Relaxed structures: Fm-3m NbN(100) on Pm-3m ZrIr3(100)

8 cells of NbN(100) on 5 of ZrIr3(100), with [010] along [012]; the film is strained by +0.1% and +0.1% in the plane and +0.2% along its normal. The learned potential PET-MAD placed the film on the substrate, for up to three pairs of terminations. DFT then relaxed up to 6 Å on each side of the interface, with the rest of the substrate held and the rest of the film rigid, and the same atoms of each slab alone.

The interface (45 Ir, 48 N, 48 Nb and 15 Zr atoms), relaxed in r2SCAN+rVV10:
156
Lattice="3.9427 7.8855 0 -7.8855 3.9427 0 0 0 38.4" pbc="T T F"
Ir -1.968 1.968 7.537
Zr -7.881 3.942 7.487
Zr -3.939 3.942 7.487
Zr 0.004 3.942 7.487
Ir -5.911 5.911 7.537
Ir -1.968 5.911 7.537
Ir 1.975 5.911 7.537
Zr -3.939 7.885 7.487
Zr 0.004 7.885 7.487
Ir -1.968 9.854 7.537
Ir -3.939 1.969 9.429
Ir 0.003 1.969 9.429
Ir -5.912 3.942 9.429
Ir -1.969 3.942 9.429
Ir -3.939 5.912 9.429
Ir 0.003 5.912 9.429
Ir -5.912 7.885 9.429
Ir -1.969 7.885 9.429
Ir 1.973 7.885 9.429
Ir -3.939 9.854 9.429
Zr -0.002 0.001 11.446
Ir -1.972 1.971 11.404
Zr -3.945 3.943 11.446
Zr -0.002 3.943 11.446
Ir -5.915 5.913 11.404
Ir -1.972 5.913 11.404
Ir 1.971 5.913 11.404
Zr -3.945 7.886 11.446
Zr -0.002 7.886 11.446
Ir -1.972 9.856 11.404
Ir -3.935 1.967 13.39
Ir -0.001 1.973 13.37
Ir -5.917 3.933 13.384
Ir -1.968 3.953 13.39
Ir -3.954 5.917 13.384
Ir 0.002 5.907 13.387
Ir -5.908 7.889 13.39
Ir -1.973 7.885 13.372
Ir 1.964 7.882 13.385
Ir -3.945 9.862 13.389
Zr -0.017 0.038 15.305
Zr 0.01 3.912 15.328
Zr -3.946 3.958 15.308
Zr -3.906 7.891 15.314
Zr -0.035 7.869 15.32
Ir -1.923 1.974 15.404
Ir -5.963 5.902 15.396
Ir 1.964 5.912 15.393
Ir -1.977 5.962 15.4
Ir -1.964 9.808 15.406
Ir -3.9 1.997 17.238
Ir -5.904 3.913 17.248
Ir -1.986 3.978 17.244
Ir -3.978 5.892 17.262
Ir -0.01 5.867 17.287
Ir -5.829 7.865 17.267
Ir 1.912 7.879 17.276
Ir -3.948 9.937 17.252
Ir -0.027 1.962 17.591
Ir -1.966 7.92 17.595
Nb -2.652 5.822 19.427
Nb 3.239 7.776 19.43
Nb -1.894 2.842 19.489
Nb 1.061 4.034 19.508
Nb -5.673 5.054 19.46
Nb 0.256 6.981 19.491
Nb -3.891 8.757 19.462
Nb -0.93 9.92 19.519
N 0.176 1.944 19.767
N -1.812 7.86 19.765
N -3.803 3.933 19.941
N 1.129 8.892 19.934
N -2.775 10.837 19.944
N -0.839 4.873 19.967
N 2.128 5.898 19.973
N -4.739 6.891 19.974
N -1.778 2.961 21.843
N -2.819 5.891 21.823
N 0.163 6.907 21.849
N 3.092 7.865 21.782
N -3.748 8.875 21.81
N 1.129 3.92 21.86
N -5.745 4.921 21.875
N -0.833 9.84 21.89
Nb 0.138 1.889 22.071
Nb -3.74 3.911 22.059
Nb -0.867 4.963 22.084
Nb 2.175 5.874 22.073
Nb -4.743 6.95 22.08
Nb -1.853 7.804 22.071
Nb 1.185 8.919 22.075
Nb -2.86 10.874 22.077
Nb -1.983 2.887 24.119
Nb 1.31 3.991 24.11
Nb -5.917 4.869 24.126
Nb -2.63 5.956 24.098
Nb 0.003 6.817 24.114
Nb 3.278 7.914 24.075
Nb -3.929 8.815 24.102
Nb -0.635 9.912 24.131
N 0.097 2.124 24.201
N -3.833 4.113 24.233
N -0.776 4.74 24.238
N 2.086 6.068 24.245
N -4.707 6.733 24.24
N -1.85 8.045 24.199
N 1.209 8.683 24.228
N -2.727 10.67 24.233
Nb 0.166 1.963 26.324
N -1.806 2.949 26.324
Nb -3.777 3.934 26.324
N 1.151 3.934 26.324
N -5.749 4.92 26.324
Nb -0.82 4.92 26.324
N -2.792 5.906 26.324
Nb 2.137 5.906 26.324
Nb -4.763 6.891 26.324
N 0.165 6.891 26.324
Nb -1.806 7.877 26.324
N 3.123 7.877 26.324
N -3.777 8.863 26.324
Nb 1.151 8.863 26.324
N -0.82 9.848 26.324
Nb -2.792 10.834 26.324
N 0.166 1.961 28.488
N -3.777 3.933 28.488
N -0.82 4.918 28.488
N 2.137 5.904 28.488
N -4.763 6.89 28.488
N -1.806 7.875 28.488
N 1.151 8.861 28.488
N -2.792 10.832 28.488
Nb -1.805 2.947 28.676
Nb 1.152 3.933 28.676
Nb -5.748 4.918 28.676
Nb -2.79 5.904 28.676
Nb 0.167 6.89 28.676
Nb 3.124 7.875 28.676
Nb -3.776 8.861 28.676
Nb -0.819 9.847 28.676
Nb 0.175 1.961 30.597
Nb -3.767 3.933 30.597
Nb -0.81 4.918 30.597
Nb 2.147 5.904 30.597
Nb -4.753 6.889 30.597
Nb -1.796 7.875 30.597
Nb 1.161 8.861 30.597
Nb -2.782 10.832 30.597
N -1.794 2.947 30.872
N 1.163 3.933 30.872
N -5.737 4.919 30.872
N -2.78 5.904 30.872
N 0.177 6.89 30.872
N 3.134 7.876 30.872
N -3.765 8.861 30.872
N -0.808 9.847 30.872

The strained slab of Fm-3m NbN(100) alone (48 N and 48 Nb atoms), relaxed in r2SCAN+rVV10:
96
Lattice="3.9427 7.8855 0 -7.8855 3.9427 0 0 0 25.6" pbc="T T F"
N -4.806 6.854 7.149
N 0.15 1.933 7.151
N -3.793 3.904 7.151
N -0.863 4.882 7.15
N 2.12 5.877 7.155
N -1.822 7.849 7.154
N 1.11 8.824 7.16
N -2.833 10.795 7.159
Nb -1.821 2.888 7.488
Nb 1.112 3.926 7.489
Nb -5.763 4.86 7.488
Nb -2.831 5.898 7.489
Nb 0.144 6.823 7.487
Nb 3.089 7.874 7.489
Nb -3.798 8.794 7.487
Nb -0.855 9.845 7.489
Nb 0.024 1.876 9.469
N -1.871 3.033 9.545
Nb -3.919 3.848 9.469
N 1.167 3.773 9.546
Nb -0.728 4.929 9.468
N -5.814 5.003 9.545
N -2.776 5.745 9.546
Nb 1.995 5.823 9.47
Nb -4.672 6.9 9.468
N 0.099 6.977 9.544
N 3.145 7.712 9.546
Nb -1.947 7.795 9.47
N -3.844 8.947 9.544
Nb 1.248 8.867 9.472
N -0.797 9.684 9.546
Nb -2.695 10.837 9.472
N 0.202 1.789 11.682
Nb -1.67 2.958 11.747
N -3.741 3.76 11.683
Nb 0.974 3.85 11.749
Nb -5.613 4.93 11.748
N -0.899 5.018 11.681
N 2.168 5.735 11.685
Nb -2.969 5.821 11.749
Nb 0.291 6.898 11.747
N -4.842 6.99 11.681
N -1.775 7.705 11.685
Nb 2.955 7.794 11.747
Nb -3.652 8.87 11.747
N 1.077 8.957 11.686
Nb -0.988 9.764 11.747
N -2.865 10.929 11.686
Nb 0.147 1.923 13.89
N -1.824 2.909 13.89
Nb -3.796 3.895 13.89
N 1.133 3.895 13.89
N -5.767 4.88 13.89
Nb -0.839 4.88 13.89
N -2.81 5.866 13.89
Nb 2.119 5.866 13.89
Nb -4.781 6.852 13.89
N 0.147 6.852 13.89
Nb -1.824 7.838 13.89
N 3.104 7.838 13.89
N -3.796 8.823 13.89
Nb 1.133 8.823 13.89
N -0.838 9.809 13.89
Nb -2.81 10.794 13.89
N 0.147 1.922 16.055
N -3.796 3.893 16.055
N -0.839 4.879 16.055
N 2.119 5.865 16.055
N -4.781 6.85 16.055
N -1.824 7.836 16.055
N 1.133 8.822 16.055
N -2.81 10.793 16.055
Nb -1.823 2.907 16.242
Nb 1.134 3.893 16.242
Nb -5.766 4.879 16.242
Nb -2.809 5.864 16.242
Nb 0.148 6.85 16.242
Nb 3.105 7.836 16.242
Nb -3.794 8.822 16.242
Nb -0.837 9.807 16.242
Nb 0.157 1.922 18.164
Nb -3.786 3.893 18.164
Nb -0.829 4.879 18.164
Nb 2.129 5.864 18.164
Nb -4.771 6.85 18.164
Nb -1.814 7.836 18.164
Nb 1.143 8.821 18.164
Nb -2.8 10.793 18.164
N -1.812 2.908 18.438
N 1.145 3.894 18.438
N -5.755 4.879 18.438
N -2.798 5.865 18.438
N 0.159 6.851 18.438
N 3.116 7.836 18.438
N -3.784 8.822 18.438
N -0.827 9.808 18.438

The interface (45 Ir, 48 N, 48 Nb and 15 Zr atoms), relaxed in r2SCAN+rVV10:
156
Lattice="3.9427 7.8855 0 -7.8855 3.9427 0 0 0 38.4" pbc="T T F"
Ir -3.94 1.973 7.548
Ir 0.003 1.973 7.548
Ir -5.91 3.937 7.548
Ir -1.967 3.937 7.548
Ir -3.939 5.916 7.548
Ir 0.003 5.916 7.548
Ir -5.91 7.88 7.548
Ir -1.967 7.88 7.548
Ir 1.976 7.88 7.548
Ir -3.94 9.859 7.548
Ir -1.97 1.97 9.391
Zr -7.883 3.945 9.431
Zr -3.94 3.945 9.431
Zr 0.003 3.945 9.431
Ir -5.913 5.913 9.391
Ir -1.97 5.913 9.391
Ir 1.973 5.913 9.391
Zr -3.94 7.887 9.431
Zr 0.003 7.887 9.431
Ir -1.97 9.856 9.391
Ir -3.941 1.971 11.391
Ir 0.002 1.971 11.391
Ir -5.913 3.941 11.391
Ir -1.97 3.941 11.391
Ir -3.941 5.914 11.391
Ir 0.002 5.914 11.391
Ir -5.913 7.884 11.391
Ir -1.97 7.884 11.391
Ir 1.973 7.884 11.391
Ir -3.941 9.856 11.391
Ir -1.96 1.968 13.344
Zr -3.942 3.943 13.328
Zr 0.002 3.949 13.35
Ir -5.922 5.918 13.346
Ir -1.965 5.922 13.344
Ir 1.974 5.913 13.339
Zr -3.948 7.885 13.348
Zr 0.01 7.886 13.348
Ir -1.973 9.848 13.344
Zr -3.942 11.82 13.348
Ir -3.93 1.988 15.33
Ir -0.001 1.966 15.34
Ir -5.896 3.93 15.336
Ir -1.988 3.951 15.333
Ir -3.949 5.898 15.336
Ir -1.971 7.883 15.334
Ir 1.95 3.991 15.364
Ir 0.049 5.944 15.359
Ir 2.001 7.84 15.365
Ir -3.99 9.83 15.364
Ir -1.892 1.99 17.221
Zr -0.104 4.021 17.228
Ir -5.984 5.889 17.2
Ir -1.984 5.988 17.213
Zr 0.074 8.001 17.239
Ir -1.95 9.786 17.202
Zr -3.933 3.944 17.305
Zr -4.017 7.767 17.253
Zr -3.827 11.742 17.257
Ir 1.966 5.919 17.673
Nb -1.93 2.939 19.609
N -3.94 3.95 19.638
Nb -5.935 5.016 19.593
Nb -2.894 5.919 19.62
N -4.652 7.039 19.566
N 0.72 8.77 19.574
Nb -1.065 9.849 19.593
N -3.086 11.12 19.618
N -0.855 4.706 19.669
N 1.972 5.902 19.746
Nb -0.126 6.647 19.75
Nb 1.252 3.774 19.76
Nb 2.668 8.018 19.767
Nb -3.775 9.145 19.774
N -0.004 1.971 19.987
N -1.971 7.892 19.983
Nb -4.957 6.881 21.771
Nb 0.978 8.795 21.803
Nb -2.943 10.821 21.798
N -1.95 2.869 21.857
N 0.958 4.033 21.94
N -5.871 4.885 21.876
Nb -1.07 4.89 21.916
N -2.956 6.001 21.872
N -0.111 6.914 21.915
N 3.042 7.943 21.939
N -4.049 8.86 21.931
N -0.94 9.92 21.881
Nb -3.854 3.99 21.969
Nb 1.927 6.037 22.023
Nb 0.118 2.032 22.067
Nb -2.021 8.044 22.061
Nb -2.074 3.121 24.039
N -4.771 6.943 24.016
N 0.903 9.032 24.041
N -3.041 10.995 24.03
Nb 1.05 3.74 24.132
N -4.149 3.901 24.117
N -0.818 4.96 24.081
Nb -6.006 5.118 24.097
Nb -2.903 5.724 24.073
N 2.048 5.714 24.131
Nb 0.204 6.935 24.076
Nb 2.758 7.814 24.111
Nb -3.748 8.907 24.093
Nb -1.185 9.805 24.126
N -0.214 1.913 24.182
N -1.894 7.694 24.18
Nb -0.009 1.967 26.263
N -1.981 2.953 26.263
Nb -3.952 3.939 26.263
N 0.976 3.939 26.263
N -5.924 4.924 26.263
Nb -0.995 4.924 26.263
N -2.966 5.91 26.263
Nb 1.962 5.91 26.263
Nb -4.938 6.896 26.263
N -0.01 6.896 26.263
Nb -1.981 7.881 26.263
N 2.947 7.881 26.263
N -3.952 8.867 26.263
Nb 0.976 8.867 26.263
N -0.995 9.853 26.263
Nb -2.966 10.838 26.263
N -0.01 1.966 28.427
N -3.952 3.937 28.427
N -0.995 4.923 28.427
N 1.962 5.909 28.427
N -4.938 6.894 28.427
N -1.981 7.88 28.427
N 0.976 8.865 28.427
N -2.967 10.837 28.427
Nb -1.98 2.951 28.615
Nb 0.977 3.937 28.615
Nb -5.922 4.923 28.615
Nb -2.965 5.908 28.615
Nb -0.008 6.894 28.615
Nb 2.949 7.88 28.615
Nb -3.951 8.865 28.615
Nb -0.994 9.851 28.615
Nb 0 1.965 30.536
Nb -3.942 3.937 30.536
Nb -0.985 4.923 30.536
Nb 1.972 5.908 30.536
Nb -4.928 6.894 30.536
Nb -1.971 7.879 30.536
Nb 0.986 8.865 30.536
Nb -2.957 10.837 30.536
N -1.969 2.952 30.811
N 0.988 3.937 30.811
N -5.912 4.923 30.811
N -2.955 5.909 30.811
N 0.002 6.894 30.811
N 2.959 7.88 30.811
N -3.94 8.866 30.811
N -0.983 9.851 30.811
